BeAg2TiTe4 (Ama2)

BeAg2TiTe4 was derived from BeAg2SnTe4 (I-42m; itself a constructed crystal) by rearranging the Be and Ag atoms into a pattern of space group Ama2, then replacing Sn by Ti.

We optimised the atoms and lattice with plane-wave r2SCAN in VASP, keeping the symmetry. We then ran the hybrid HSE06 (VASP) on the result. For comparison we relaxed it with PBEsol (GPAW).

Computing times, on virtual CPUs of a shared AMD EPYC server
Method | k-points | One run
r2SCAN (VASP) | 4×4×4 | not given
PBEsol (GPAW) | 4×4×4 | 3.4 min on 8 CPUs
HSE06 (VASP) | 3×3×2 | not given
One run is the wall time to compute the 16-atom cell from scratch, at fixed geometry with those k-points, plus any analysis of its bands, orbitals and charges, which differs between methods.

Spin-orbit coupling is left out of the properties listed below, though the crystal holds Te.

The crystal is orthorhombic (Ama2). Its primitive cell in extended XYZ format, in Å:
16
Lattice="-3.1164 3.1164 6.1972 3.1164 -3.1164 6.1972 5.9996 5.9996 0" pbc="T T T"
Ag -3.037 3.037 6.226
Ag 2.921 3.079 6.226
Ag 2.942 6.058 3.16
Ag -0.058 3.058 3.16
Be 3.058 -0.058 3.16
Be 6.058 2.942 3.16
Ti -0.051 0.051 6.193
Ti -0.066 6.065 6.193
Te -1.521 1.521 7.982
Te 4.665 1.334 7.57
Te 1.566 1.319 4.545
Te 4.318 4.566 10.742
Te 1.451 -1.451 7.57
Te 1.404 4.596 7.982
Te 1.433 1.681 10.742
Te 4.681 4.433 4.545

At 0 K, the machine-learned potential PET-MAD-S 1.6 finds no imaginary vibration at the zone centre.

Property | r2SCAN | HSE06 | PBEsol
Band gap (eV) | 0.63 | 1.17 | 0.32
Formation energy (eV/atom) | −0.353 | n/a | −0.217
Volume per atom (Å³) | 28.97 | n/a | 27.70
Harmonic-mean electron mass (m_e) | 0.743 | n/a | 0.636
Harmonic-mean hole mass (m_e) | n/a | n/a | 0.64

In r2SCAN the gap is nearly direct; the valence edge is mainly Te p and Ag d; the conduction edge is mainly Ti d.